Relaxed point defects in ZnPLiS4 (I-4)

Each is one defect in a periodic cell, named by the atoms that it adds and removes. Nearby atoms may have rearranged, and its site needn't be the most stable one. Unless it was free, the lattice is the bulk crystal's, which may come from another functional.

One S vacancy (Li8P8S31Zn8, charge +2), relaxed in r2SCAN:
55
Lattice="-10.8466 0 0 0 -10.8466 0 -5.4233 -5.4233 9.5928" pbc="T T T"
Zn -5.439 -10.814 0.037
Zn -5.397 -5.429 0.012
S -9.769 -7.139 1.04
S -1.338 -9.46 1.232
S -6.701 -9.206 1.218
S -4.178 -7.038 1.22
S -6.626 -3.808 1.172
S -1.246 -3.808 1.172
S -9.629 -1.57 1.184
S -4.197 -1.582 1.211
P -11.293 -7.911 2.003
Li -7.907 -11.066 2.26
Li -8.18 -5.368 2.284
P -5.441 -8.116 2.419
Li -2.803 -5.317 2.386
P -10.842 -2.715 2.389
P -5.399 -2.731 2.414
Li -2.887 -10.975 2.63
S -6.583 -6.827 3.549
S -11.921 -12.333 3.62
S -11.917 -6.998 3.624
S -9.732 -3.967 3.571
S -6.504 -12.377 3.654
S -4.399 -9.349 3.686
S -4.301 -3.942 3.656
Zn -13.517 -2.724 4.811
Zn -8.174 -2.717 4.792
Zn -2.81 -8.183 4.895
Zn -7.728 -7.878 5.211
S -9.386 -11.901 5.925
S -3.882 -11.902 5.946
S -6.837 -9.783 5.972
S -12.271 -9.674 6.01
S -9.401 -6.563 6.012
S -3.955 -6.505 5.989
S -12.293 -4.337 5.977
S -6.954 -4.323 5.979
Li -5.398 -13.543 7.05
Li -10.828 -13.533 7.149
P -8.146 -10.861 7.177
P -13.487 -10.849 7.185
Li -5.323 -8.152 7.25
P -13.535 -5.413 7.193
P -8.168 -5.403 7.209
Li -10.845 -8.13 7.348
S -6.988 -12.095 8.344
S -14.68 -15.006 8.352
S -9.263 -15.024 8.416
S -12.41 -12.087 8.409
S -14.571 -9.61 8.433
S -9.196 -9.637 8.424
S -7.066 -6.68 8.391
S -12.473 -6.626 8.459
Zn -5.489 -10.697 9.41
Zn -5.366 -5.508 9.412

One S vacancy (Li8P8S31Zn8, charge -2), loosely relaxed in r2SCAN:
55
Lattice="-10.8466 0 0 0 -10.8466 0 -5.4233 -5.4233 9.5928" pbc="T T T"
Zn -5.492 -10.829 0.022
Zn -5.432 -5.394 0.025
Zn -10.817 -5.475 0.068
S -1.323 -9.128 0.915
S -4.201 -7.039 1.139
S -6.691 -9.256 1.245
S -9.596 -7.012 1.242
S -1.177 -3.755 1.183
S -4.261 -1.619 1.168
S -6.703 -3.877 1.28
S -9.621 -1.418 1.306
Li -2.676 -10.751 2.147
P -10.786 -8.354 2.39
P -5.392 -8.122 2.419
Li -2.637 -5.496 2.359
P -5.442 -2.727 2.42
P -10.834 -2.634 2.422
Li -8.161 -5.588 2.605
Li -8.208 -10.617 2.669
S -4.23 -9.405 3.537
S -12.016 -12.258 3.577
S -6.528 -12.325 3.624
S -11.941 -6.989 3.559
S -9.748 -3.865 3.65
S -4.268 -3.944 3.588
S -6.393 -6.96 3.704
Zn -8.402 -8.483 4.355
Zn -2.691 -8.122 4.729
Zn -2.721 -13.525 4.798
Zn -8.13 -13.513 4.856
S -9.205 -6.58 5.802
S -3.925 -6.519 5.949
S -3.96 -11.977 6.035
S -9.373 -11.93 6.022
S -12.35 -9.716 5.992
S -12.321 -4.278 5.973
S -6.88 -9.741 6.076
S -6.883 -4.214 6.057
Li -10.732 -8.068 6.991
Li -5.456 -8.099 7.136
P -8.156 -5.443 7.134
Li -10.824 -13.546 7.22
P -13.561 -10.834 7.207
P -8.101 -10.808 7.23
P -13.526 -5.442 7.168
Li -5.453 -13.535 7.387
S -12.391 -6.692 8.329
S -14.632 -15.1 8.411
S -9.323 -15.083 8.398
S -12.438 -12.057 8.409
S -14.696 -9.619 8.398
S -9.292 -9.586 8.394
S -7.029 -6.667 8.367
S -7.099 -12.059 8.519
Zn -5.52 -16.234 9.575

One S vacancy (Li8P8S31Zn8, charge +1, atomic moments summing to 0.6 μB), loosely relaxed in r2SCAN:
55
Lattice="-10.8466 0 0 0 -10.8466 0 -5.4233 -5.4233 9.5928" pbc="T T T"
Zn -5.439 -10.833 0.026
S -1.39 -9.315 1.14
S -9.725 -7.069 1.099
S -6.686 -9.217 1.209
S -4.186 -7.032 1.191
S -6.624 -3.805 1.162
S -1.249 -3.803 1.166
S -9.662 -1.55 1.195
S -4.186 -1.579 1.209
Li -8.211 -5.424 2.247
Li -7.924 -11.059 2.255
P -11.025 -8.12 2.259
P -5.425 -8.12 2.405
Li -2.716 -5.405 2.392
P -10.854 -2.719 2.393
P -5.387 -2.74 2.401
Li -2.774 -10.884 2.51
S -6.562 -6.821 3.532
S -6.495 -12.379 3.636
S -11.941 -12.345 3.627
S -11.977 -6.945 3.621
S -9.728 -3.966 3.567
S -4.283 -3.968 3.615
S -4.37 -9.339 3.665
Zn -2.758 -8.121 4.839
Zn -13.55 -2.727 4.806
Zn -8.163 -2.723 4.774
Zn -7.721 -7.869 5.181
S -9.373 -11.896 5.9
S -3.912 -11.931 5.969
S -6.836 -9.771 5.958
S -12.317 -9.689 5.995
S -9.387 -6.542 5.973
S -3.975 -6.527 6.023
S -12.339 -4.332 6.001
S -6.94 -4.301 5.993
Li -10.838 -13.528 7.118
Li -5.403 -13.546 7.151
P -13.513 -10.855 7.19
P -8.147 -10.847 7.167
P -13.57 -5.422 7.221
P -8.165 -5.402 7.2
Li -5.34 -8.164 7.282
Li -10.873 -8.118 7.26
S -14.687 -15.027 8.41
S -9.288 -15.03 8.387
S -12.406 -12.093 8.389
S -7.032 -12.082 8.356
S -14.614 -9.643 8.438
S -9.226 -9.614 8.382
S -7.061 -6.666 8.377
S -12.471 -6.646 8.454
Zn -5.469 -10.807 9.526
Zn -5.47 -5.415 9.544
Zn -10.828 -10.846 9.583

One S vacancy (Li8P8S31Zn8, charge -1, atomic moments summing to 0.5 μB), loosely relaxed in r2SCAN:
55
Lattice="-10.8466 0 0 0 -10.8466 0 -5.4233 -5.4233 9.5928" pbc="T T T"
Zn -5.485 -10.846 0.01
Zn -0.069 -10.829 0.002
Zn -5.438 -5.402 0.007
Zn -10.826 -5.441 0.051
S -1.266 -9.173 1.032
S -6.697 -9.257 1.237
S -9.601 -6.998 1.198
S -4.214 -7.027 1.165
S -6.687 -3.84 1.225
S -1.197 -3.76 1.179
S -4.238 -1.597 1.183
S -9.607 -1.457 1.301
Li -2.669 -10.771 2.24
P -10.712 -8.323 2.416
P -5.414 -8.134 2.406
Li -2.613 -5.49 2.396
P -10.838 -2.656 2.417
P -5.429 -2.727 2.405
Li -8.167 -5.489 2.459
Li -8.186 -10.683 2.668
S -11.998 -12.285 3.595
S -6.526 -12.349 3.63
S -4.278 -9.383 3.571
S -11.896 -6.999 3.584
S -6.48 -6.925 3.648
S -4.281 -3.952 3.586
S -9.753 -3.905 3.63
Zn -8.208 -8.252 4.643
Zn -2.68 -8.119 4.73
Zn -8.144 -13.55 4.828
Zn -2.724 -13.54 4.799
S -9.307 -6.551 5.88
S -3.927 -6.523 5.936
S -3.967 -11.971 6.01
S -9.387 -11.938 5.98
S -12.346 -9.725 5.971
S -6.908 -9.742 5.997
S -12.326 -4.29 5.977
S -6.91 -4.264 6.036
Li -10.823 -8.093 7.066
Li -5.424 -8.119 7.119
Li -10.843 -13.553 7.204
P -13.562 -10.843 7.183
P -8.145 -10.823 7.198
P -8.142 -5.452 7.178
P -13.544 -5.438 7.167
Li -5.443 -13.544 7.318
S -14.656 -15.09 8.397
S -9.29 -15.08 8.402
S -12.446 -12.059 8.401
S -14.694 -9.619 8.372
S -9.29 -9.589 8.374
S -12.425 -6.683 8.353
S -7.02 -6.692 8.376
S -7.077 -12.041 8.454

One Zn vacancy (Li8P8S32Zn7, charge -2), relaxed in r2SCAN:
55
Lattice="-10.8466 0 0 0 -10.8466 0 -5.4233 -5.4233 9.5928" pbc="T T T"
Zn -10.858 -5.415 0.079
S -6.621 -9.213 1.117
S -1.046 -9.156 1.087
S -9.855 -1.643 1.085
S -4.221 -1.606 1.144
S -4.156 -6.973 1.214
S -6.685 -3.849 1.194
S -9.565 -6.901 1.312
S -1.309 -3.938 1.311
Li -8.366 -10.844 2.058
Li -2.474 -10.844 2.084
P -5.366 -8.174 2.359
P -10.828 -8.129 2.39
P -10.87 -2.722 2.386
P -5.468 -2.676 2.364
Li -2.706 -5.472 2.609
Li -8.124 -5.371 2.576
S -6.648 -12.265 3.463
S -4.214 -9.442 3.481
S -12.02 -12.338 3.602
S -9.666 -9.373 3.587
S -6.457 -6.976 3.612
S -4.392 -3.877 3.631
S -11.907 -6.958 3.722
S -9.776 -3.907 3.697
Zn -8.111 -13.53 4.782
Zn -2.757 -13.531 4.819
Zn -8.103 -8.157 4.801
Zn -2.749 -8.174 4.781
S -9.316 -6.473 5.872
S -12.374 -4.342 5.899
S -9.305 -11.886 5.962
S -12.41 -9.816 5.972
S -3.942 -6.584 5.989
S -6.896 -4.237 6.013
S -4.029 -12.064 6.12
S -6.843 -9.636 6.105
Li -10.89 -13.551 7.009
Li -10.796 -8.132 6.965
P -13.601 -10.907 7.231
P -8.099 -10.803 7.219
P -13.54 -5.451 7.208
P -8.128 -5.412 7.206
Li -5.414 -13.787 7.529
Li -5.422 -7.911 7.494
S -9.353 -14.988 8.28
S -12.319 -6.731 8.279
S -12.416 -12.117 8.398
S -9.293 -9.589 8.364
S -14.6 -15.27 8.516
S -7.044 -12.045 8.462
S -14.653 -9.65 8.455
S -7.085 -6.466 8.507
Zn -10.844 -5.426 9.512
Zn -10.845 -10.845 9.59

One Zn vacancy (Li8P8S32Zn7, charge -1, atomic moments summing to 0.7 μB), relaxed in r2SCAN:
55
Lattice="-10.8466 0 0 0 -10.8466 0 -5.4233 -5.4233 9.5928" pbc="T T T"
Zn -10.856 -5.415 0.058
S -6.639 -9.231 1.145
S -1.075 -9.134 1.115
S -9.745 -1.655 1.109
S -4.223 -1.619 1.136
S -4.177 -7.005 1.201
S -6.684 -3.848 1.187
S -9.558 -6.914 1.293
S -1.278 -3.893 1.266
Li -2.526 -10.881 2.111
Li -8.303 -10.845 2.167
P -5.383 -8.181 2.376
P -10.806 -8.099 2.41
P -10.833 -2.715 2.374
P -5.463 -2.689 2.364
Li -2.756 -5.43 2.49
Li -8.107 -5.363 2.566
S -6.614 -12.287 3.502
S -4.23 -9.449 3.499
S -11.989 -12.33 3.583
S -9.706 -9.353 3.622
S -6.47 -6.97 3.621
S -4.374 -3.902 3.615
S -11.986 -6.935 3.657
S -9.783 -3.914 3.702
Zn -8.116 -13.538 4.788
Zn -2.751 -13.522 4.76
Zn -8.096 -8.153 4.825
Zn -2.772 -8.191 4.815
S -9.338 -6.517 5.927
S -12.379 -4.346 5.911
S -9.307 -11.884 5.955
S -12.377 -9.788 5.977
S -3.976 -6.568 5.998
S -6.921 -4.28 5.994
S -4.003 -12.038 6.065
S -6.835 -9.648 6.101
Li -10.855 -13.526 7.026
Li -10.794 -8.167 7.07
P -13.584 -10.901 7.208
P -8.092 -10.815 7.215
P -13.549 -5.472 7.193
P -8.14 -5.426 7.224
Li -5.458 -13.718 7.394
Li -5.445 -7.962 7.497
S -9.353 -14.995 8.302
S -12.377 -6.721 8.326
S -14.565 -15.134 8.445
S -12.414 -12.117 8.381
S -7.03 -12.063 8.449
S -14.643 -9.663 8.441
S -9.264 -9.615 8.395
S -7.074 -6.464 8.529
Zn -10.853 -5.426 9.53
Zn -10.851 -10.856 9.591

One P vacancy (Li8P7S32Zn8, charge -5), relaxed in r2SCAN:
55
Lattice="-10.8466 0 0 0 -10.8466 0 -5.4233 -5.4233 9.5928" pbc="T T T"
Zn -0.25 -10.754 0.021
Zn -10.648 -5.523 0.031
S -6.594 -9.217 0.999
S -4.168 -6.964 1.05
S -1.548 -9.402 1.09
S -9.371 -6.889 1.105
S -6.639 -3.833 1.131
S -9.723 -1.583 1.14
S -1.191 -3.86 1.171
S -4.169 -1.548 1.179
Li -8.28 -10.668 2.219
P -5.39 -8.109 2.245
Li -10.87 -8.169 2.305
P -5.417 -2.699 2.317
Li -2.559 -5.556 2.388
Li -8.203 -5.457 2.376
P -10.856 -2.726 2.387
Li -2.637 -10.795 2.465
S -6.588 -12.307 3.444
S -4.364 -9.321 3.518
S -6.473 -6.902 3.473
S -4.298 -3.931 3.51
S -9.694 -3.897 3.626
S -11.985 -12.401 3.651
S -9.545 -9.522 3.728
S -12.094 -6.799 3.793
Zn -7.963 -8.316 4.631
Zn -2.875 -7.922 4.712
Zn -2.81 -13.564 4.849
Zn -8.049 -13.537 4.812
Li -10.798 -8.196 5.279
S -9.129 -6.433 5.626
S -12.584 -9.811 5.681
S -9.256 -11.984 6.03
S -4.079 -12.104 6.104
S -6.759 -9.737 6.076
S -4.101 -6.495 6.115
S -12.452 -4.274 6.063
S -6.78 -4.148 6.08
Li -10.847 -13.545 7.033
P -8.069 -5.406 7.015
P -13.62 -10.875 7.061
P -8.061 -10.818 7.245
Li -5.417 -8.143 7.282
P -13.631 -5.437 7.294
S -9.343 -15.107 8.152
S -12.354 -12.025 8.209
S -9.339 -9.512 8.164
S -12.374 -6.74 8.249
S -7.085 -6.693 8.25
S -14.609 -9.585 8.287
S -7.03 -11.997 8.501
S -14.668 -15.111 8.554
Zn -10.815 -10.777 9.43
Zn -10.828 -5.487 9.439

One P vacancy (Li8P7S32Zn8, charge -4, atomic moments summing to 0.6 μB), relaxed in r2SCAN:
55
Lattice="-10.8466 0 0 0 -10.8466 0 -5.4233 -5.4233 9.5928" pbc="T T T"
Zn -0.205 -10.798 0.038
Zn -10.701 -5.449 0.005
S -6.616 -9.213 1.007
S -4.169 -6.976 1.044
S -1.533 -9.422 1.103
S -9.404 -6.805 1.143
S -6.632 -3.825 1.115
S -1.205 -3.843 1.178
S -9.698 -1.591 1.156
S -4.184 -1.552 1.163
P -5.396 -8.111 2.244
Li -8.218 -10.727 2.267
Li -10.83 -8.207 2.267
P -5.418 -2.701 2.318
Li -2.693 -10.853 2.445
Li -2.624 -5.507 2.383
Li -8.12 -5.376 2.385
P -10.852 -2.724 2.398
S -6.579 -12.318 3.463
S -4.371 -9.338 3.509
S -6.463 -6.894 3.477
S -4.301 -3.933 3.513
S -11.979 -12.387 3.648
S -9.702 -3.911 3.631
S -9.527 -9.502 3.705
S -12.099 -6.814 3.729
Zn -7.954 -8.289 4.646
Zn -2.87 -7.965 4.69
Zn -2.807 -13.558 4.846
Zn -8.051 -13.548 4.826
Li -10.793 -8.198 5.312
S -12.564 -9.822 5.698
S -9.135 -6.436 5.662
S -9.264 -11.981 6.024
S -12.442 -4.291 6.034
S -4.082 -12.094 6.095
S -6.765 -9.736 6.067
S -4.08 -6.505 6.073
S -6.779 -4.16 6.087
P -8.062 -5.403 7.041
Li -10.85 -13.548 7.062
P -13.634 -10.872 7.065
P -8.064 -10.816 7.237
Li -5.424 -8.128 7.254
P -13.628 -5.446 7.269
S -9.319 -15.097 8.195
S -9.337 -9.514 8.164
S -12.381 -6.742 8.237
S -12.405 -12.033 8.255
S -14.624 -9.572 8.282
S -7.075 -6.694 8.277
S -14.684 -15.113 8.513
S -7.024 -12.001 8.487
Zn -10.811 -10.784 9.419
Zn -10.85 -5.483 9.432

One interstitial S atom (Li8P8S33Zn8, charge -2), loosely relaxed in r2SCAN:
57
Lattice="-10.8466 0 0 0 -10.8466 0 -5.4233 -5.4233 9.5928" pbc="T T T"
Zn -5.396 -10.88 0.093
Zn -5.142 -5.382 0.224
S -1.057 -3.737 0.904
S -6.691 -9.283 1.149
S -4.086 -7.327 1.066
S -9.622 -7.127 1.059
S -9.584 -1.444 1.096
S -1.25 -9.351 1.183
S -6.535 -3.8 1.196
S -4.105 -1.534 1.251
Li -8.104 -5.42 2.052
P -10.746 -2.721 2.198
Li -8.236 -10.735 2.284
P -10.867 -8.161 2.323
P -5.357 -8.232 2.291
S -3.757 -4.51 2.401
P -5.203 -2.828 2.522
Li -2.68 -10.932 2.571
S -6.779 -12.242 3.225
S -12 -6.89 3.392
S -6.564 -6.939 3.424
S -9.63 -3.98 3.386
S -11.943 -12.574 3.551
S -9.745 -9.361 3.569
S -4.334 -9.395 3.666
Zn -2.524 -3.522 4.077
Li -5.071 -5.23 4.382
S -4.656 -2.817 4.584
Zn -8.117 -2.606 4.568
Zn -13.439 -8.167 4.701
Zn -8.107 -8.161 4.739
S -9.33 -11.925 5.917
S -6.834 -9.709 5.925
S -9.382 -6.586 5.89
S -12.245 -4.437 5.918
S -6.988 -4.243 5.929
S -3.887 -6.66 6.012
S -3.628 -11.627 6.066
S -12.111 -9.466 6.109
Li -5.258 -13.273 6.906
Li -10.903 -13.471 7.096
P -8.065 -10.846 7.114
P -8.183 -5.436 7.094
P -13.502 -5.443 7.157
P -13.318 -10.638 7.319
Li -5.361 -8.269 7.351
Li -10.706 -8.021 7.381
S -14.679 -14.999 8.226
S -9.321 -15.087 8.292
S -6.906 -12.093 8.268
S -7.027 -6.631 8.295
S -9.102 -9.635 8.37
S -12.202 -11.927 8.468
S -12.46 -6.625 8.462
S -14.455 -9.504 8.617
Zn -16.162 -10.862 9.475
Zn -5.434 -5.377 9.458

One interstitial S atom (Li8P8S33Zn8, charge -1, atomic moments summing to 0.7 μB), loosely relaxed in r2SCAN:
57
Lattice="-10.8466 0 0 0 -10.8466 0 -5.4233 -5.4233 9.5928" pbc="T T T"
Zn -5.347 -0.028 0.046
Zn -5.273 -5.443 0.056
S -1.09 -3.739 0.935
S -6.619 -9.257 1.11
S -4.082 -7.189 1.088
S -9.625 -7.129 1.071
S -9.568 -1.466 1.07
S -1.255 -9.334 1.189
S -6.529 -3.827 1.17
S -4.081 -1.581 1.205
Li -8.127 -5.44 2.07
Li -8.221 -10.692 2.233
P -10.736 -2.713 2.19
P -10.861 -8.164 2.342
P -5.338 -8.185 2.29
Li -2.684 -10.92 2.542
P -5.246 -2.783 2.451
S -3.792 -4.582 2.639
S -6.764 -12.238 3.225
S -11.97 -6.889 3.432
S -6.59 -6.945 3.42
S -9.632 -3.975 3.388
S -11.907 -12.525 3.537
S -9.739 -9.387 3.567
S -4.318 -9.366 3.638
Zn -2.389 -3.489 4.093
Li -5.205 -5.291 4.534
S -4.567 -2.766 4.454
Zn -8.131 -2.612 4.572
Zn -13.427 -8.163 4.708
Zn -8.119 -8.182 4.744
S -9.328 -11.923 5.908
S -6.84 -9.704 5.947
S -9.349 -6.549 5.88
S -12.226 -4.429 5.947
S -6.962 -4.206 5.935
S -3.75 -11.587 6.029
S -3.866 -6.668 6.04
S -12.142 -9.52 6.103
Li -5.245 -13.33 6.964
Li -10.864 -13.482 7.088
P -8.065 -10.856 7.123
P -8.151 -5.423 7.103
P -13.491 -5.444 7.181
P -13.388 -10.661 7.291
Li -10.702 -8.033 7.332
Li -5.35 -8.27 7.364
S -9.278 -15.059 8.297
S -14.659 -14.998 8.253
S -6.915 -12.104 8.278
S -7.006 -6.627 8.294
S -12.306 -12.01 8.415
S -9.128 -9.651 8.382
S -12.43 -6.633 8.464
S -14.474 -9.53 8.626
Zn -16.196 -10.87 9.506
Zn -5.433 -5.363 9.481

One interstitial S atom (Li8P8S33Zn8, charge -3, atomic moments summing to 0.6 μB), loosely relaxed in r2SCAN:
57
Lattice="-10.8466 0 0 0 -10.8466 0 -5.4233 -5.4233 9.5928" pbc="T T T"
Zn -5.394 -10.873 0.092
Zn -5.116 -5.372 0.248
S -1.058 -3.751 0.911
S -6.552 -3.758 1.014
S -4.092 -7.361 1.051
S -9.617 -7.115 1.069
S -9.609 -1.441 1.095
S -6.7 -9.287 1.158
S -1.256 -9.346 1.193
S -4.087 -1.521 1.172
Li -8.056 -5.348 1.977
P -10.751 -2.731 2.206
Li -8.251 -10.751 2.275
P -10.862 -8.159 2.328
P -5.36 -8.24 2.291
S -3.739 -4.583 2.394
Li -2.727 -10.97 2.545
P -5.234 -2.845 2.482
S -6.789 -12.16 3.261
S -11.991 -6.888 3.396
S -6.57 -6.934 3.413
S -9.601 -3.965 3.383
S -11.964 -12.592 3.552
S -9.738 -9.367 3.557
S -4.323 -9.389 3.677
Zn -2.597 -3.519 4.088
Li -5.046 -5.241 4.355
Zn -8.067 -13.425 4.567
Zn -13.429 -8.154 4.721
Zn -8.108 -8.162 4.743
S -4.676 -2.948 4.761
S -9.33 -11.924 5.924
S -6.817 -9.703 5.925
S -9.42 -6.645 5.931
S -12.256 -4.449 5.914
S -7.01 -4.277 5.923
S -3.564 -11.609 6.028
S -3.899 -6.657 6.024
S -12.074 -9.395 6.158
Li -5.126 -13.257 6.955
Li -10.935 -13.461 7.056
P -8.047 -10.856 7.103
P -8.219 -5.436 7.083
P -13.513 -5.432 7.166
P -13.3 -10.612 7.302
Li -5.376 -8.246 7.355
Li -10.69 -8.026 7.542
S -6.881 -12.121 8.235
S -9.363 -15.069 8.253
S -14.682 -14.99 8.258
S -7.047 -6.616 8.296
S -9.046 -9.661 8.391
S -12.192 -11.915 8.45
S -12.494 -6.61 8.485
S -14.498 -9.517 8.59
Zn -16.18 -10.878 9.466
Zn -5.457 -5.371 9.453

One interstitial Li atom (Li9P8S32Zn8, charge +1), relaxed in r2SCAN:
57
Lattice="-10.8466 0 0 0 -10.8466 0 -5.4233 -5.4233 9.5928" pbc="T T T"
Li -2.753 -2.727 0.029
Zn -10.821 -10.821 0.061
Zn -5.503 -5.491 0.05
S -1.257 -9.259 1.211
S -6.697 -9.228 1.193
S -9.62 -7.069 1.203
S -4.215 -7.036 1.213
S -6.659 -3.795 1.178
S -9.656 -1.656 1.197
S -1.203 -3.985 1.299
S -4.262 -1.466 1.322
Li -8.148 -10.874 2.387
P -10.844 -8.175 2.421
P -5.456 -8.141 2.417
Li -8.153 -5.424 2.375
Li -2.698 -10.769 2.539
Li -2.74 -5.53 2.498
P -10.843 -2.748 2.454
P -5.456 -2.734 2.452
S -11.979 -12.373 3.622
S -6.571 -12.354 3.64
S -9.74 -9.413 3.626
S -6.57 -6.905 3.611
S -4.326 -3.963 3.623
S -4.37 -9.359 3.661
S -11.939 -6.955 3.65
S -9.739 -3.98 3.651
Zn -2.738 -13.581 4.844
Zn -8.156 -8.152 4.782
Zn -2.736 -8.146 4.81
Zn -8.156 -2.737 4.828
S -9.399 -11.983 5.985
S -3.992 -11.983 5.996
S -12.379 -9.787 5.963
S -6.937 -9.743 6.01
S -9.376 -6.545 5.994
S -3.942 -6.51 5.964
S -12.329 -4.312 6.014
S -6.908 -4.308 6.005
Li -5.352 -8.176 7.093
Li -10.958 -8.126 7.089
Li -10.848 -13.584 7.247
Li -5.442 -13.572 7.246
P -13.588 -10.887 7.198
P -8.156 -10.884 7.176
P -13.559 -5.435 7.205
P -8.14 -5.435 7.177
S -9.414 -9.683 8.312
S -6.896 -6.641 8.324
S -14.657 -15.057 8.428
S -9.221 -15.094 8.443
S -12.498 -12.121 8.423
S -7.084 -12.079 8.446
S -14.687 -9.639 8.401
S -12.465 -6.687 8.415
Zn -10.922 -16.241 9.57
Zn -16.238 -10.919 9.563

One interstitial Zn atom (Li8P8S32Zn9, charge +2), loosely relaxed in r2SCAN:
57
Lattice="-10.8466 0 0 0 -10.8466 0 -5.4233 -5.4233 9.5928" pbc="T T T"
Zn -2.737 -2.717 0.032
Zn -10.807 -10.796 0.093
Zn -5.492 -5.5 0.098
S -6.684 -9.231 1.203
S -1.256 -9.234 1.206
S -9.612 -7.044 1.221
S -4.189 -7.048 1.215
S -6.626 -3.779 1.184
S -9.672 -1.655 1.197
S -1.238 -3.969 1.317
S -4.206 -1.467 1.324
Li -8.133 -10.873 2.375
P -10.836 -8.162 2.428
P -5.44 -8.144 2.424
Li -8.148 -5.415 2.386
P -5.431 -2.766 2.488
P -10.853 -2.695 2.489
Li -2.658 -10.708 2.567
Li -2.757 -5.603 2.568
S -6.527 -12.346 3.642
S -9.724 -9.412 3.613
S -6.547 -6.891 3.606
S -11.987 -12.336 3.655
S -4.365 -9.362 3.676
S -11.92 -6.954 3.679
S -9.762 -3.965 3.652
S -4.295 -3.968 3.657
Zn -8.15 -13.568 4.826
Zn -2.731 -8.15 4.83
Zn -8.142 -8.142 4.75
Zn -13.573 -13.57 4.906
S -3.99 -11.974 6.035
S -9.371 -11.931 5.993
S -12.368 -9.79 5.977
S -6.898 -9.7 6.015
S -9.394 -6.553 5.983
S -3.935 -6.5 5.973
S -12.314 -4.312 6.046
S -6.915 -4.332 6.007
Li -5.279 -8.186 7.106
Li -10.996 -8.098 7.068
Li -10.838 -13.553 7.248
P -13.57 -10.884 7.224
P -8.096 -10.856 7.166
P -13.557 -5.433 7.226
P -8.182 -5.431 7.159
Li -5.439 -13.577 7.259
S -9.396 -9.635 8.327
S -6.903 -6.661 8.333
S -9.212 -15.086 8.448
S -14.659 -15.048 8.439
S -12.47 -12.114 8.445
S -14.652 -9.627 8.44
S -12.464 -6.687 8.442
S -7.079 -12.053 8.462
Zn -10.925 -16.217 9.553
Zn -16.217 -10.912 9.559

One interstitial Zn atom (Li8P8S32Zn9, charge +1, atomic moments summing to 0.6 μB), loosely relaxed in r2SCAN:
57
Lattice="-10.8466 0 0 0 -10.8466 0 -5.4233 -5.4233 9.5928" pbc="T T T"
Zn -2.72 -2.599 0.009
Zn -10.823 -10.811 0.061
Zn -5.557 -5.496 0.156
S -6.642 -9.235 1.201
S -1.245 -9.222 1.174
S -9.598 -7.02 1.218
S -4.193 -7.033 1.24
S -9.686 -1.649 1.205
S -3.99 -1.241 1.236
S -6.775 -3.924 1.285
S -1.258 -3.946 1.292
Li -8.068 -10.909 2.368
P -10.828 -8.157 2.399
P -5.427 -8.154 2.442
Li -2.629 -10.674 2.536
Li -8.192 -5.465 2.51
P -5.477 -2.878 2.528
P -10.881 -2.688 2.487
Li -2.798 -5.521 2.596
S -9.727 -9.426 3.574
S -11.922 -6.952 3.644
S -6.542 -6.929 3.649
S -6.565 -12.391 3.672
S -12.019 -12.344 3.661
S -4.337 -9.361 3.697
S -9.811 -3.948 3.676
S -4.372 -4.086 3.804
Zn -8.189 -13.537 4.828
Zn -13.535 -8.156 4.829
Zn -8.168 -8.168 4.754
Zn -2.776 -2.775 4.861
S -6.927 -4.348 5.912
S -3.973 -11.962 6.008
S -9.413 -11.912 6.026
S -12.332 -9.775 6.004
S -6.934 -9.724 6.015
S -9.408 -6.578 5.977
S -3.885 -6.542 6.017
S -12.311 -4.312 6.046
Li -5.284 -8.225 7.04
P -8.177 -5.413 7.104
Li -5.448 -13.592 7.171
Li -10.875 -13.539 7.206
P -13.565 -10.883 7.214
P -8.127 -10.856 7.198
Li -10.982 -8.103 7.173
P -13.524 -5.435 7.25
S -6.854 -6.648 8.227
S -9.186 -15.006 8.324
S -14.672 -15.048 8.422
S -12.474 -12.122 8.426
S -7.062 -12.065 8.449
S -14.663 -9.624 8.412
S -9.382 -9.639 8.399
S -12.418 -6.634 8.5
Zn -10.779 -16.191 9.57
Zn -16.22 -10.898 9.558

One interstitial P atom (Li8P9S32Zn8, charge +5), loosely relaxed in r2SCAN:
57
Lattice="-10.8466 0 0 0 -10.8466 0 -5.4233 -5.4233 9.5928" pbc="T T T"
Zn -10.866 -5.412 0.192
S -6.539 -9.145 1.009
S -1.199 -9.205 1.119
S -4.341 -1.727 1.05
S -9.616 -1.633 1.12
S -9.553 -7.015 1.315
S -4.178 -6.672 1.323
S -1.308 -3.805 1.332
S -6.711 -4.173 1.35
Li -2.679 -10.923 2.088
Li -8.131 -10.802 2.132
P -5.274 -8.292 2.291
P -5.586 -2.589 2.338
P -10.765 -8.257 2.388
P -5.439 -5.427 2.377
P -10.891 -2.591 2.385
Li -9.198 -5.955 3.412
Li -12.451 -4.893 3.441
S -6.627 -12.256 3.547
S -12.001 -12.135 3.538
S -9.626 -9.539 3.542
S -4.205 -9.46 3.491
S -6.379 -6.894 3.489
S -4.495 -4.013 3.544
S -9.869 -3.749 3.747
S -11.79 -7.118 3.765
Zn -2.74 -8.126 4.799
Zn -8.128 -13.57 4.851
Zn -13.182 -13.191 5.186
Zn -8.461 -8.475 5.2
S -9.313 -6.475 5.891
S -3.986 -6.497 5.892
S -12.325 -4.331 5.902
S -4.11 -11.998 5.97
S -12.483 -9.821 6.026
S -6.732 -9.749 5.955
S -6.844 -4.298 5.965
S -9.257 -11.878 6.051
Li -10.985 -7.908 6.953
Li -10.728 -13.747 7.111
P -13.768 -10.912 7.25
P -7.937 -10.796 7.248
Li -5.361 -8.102 7.24
P -13.612 -5.417 7.153
P -8.038 -5.434 7.188
Li -5.472 -13.576 7.314
Zn -10.859 -10.809 7.595
S -9.167 -9.514 8.303
S -12.496 -6.676 8.332
S -9.182 -15.069 8.394
S -14.634 -15.022 8.387
S -12.509 -12.13 8.356
S -7.005 -6.69 8.403
S -6.994 -12.053 8.519
S -14.739 -9.649 8.484
Zn -10.861 -5.448 9.405
Zn -5.402 -5.421 9.55
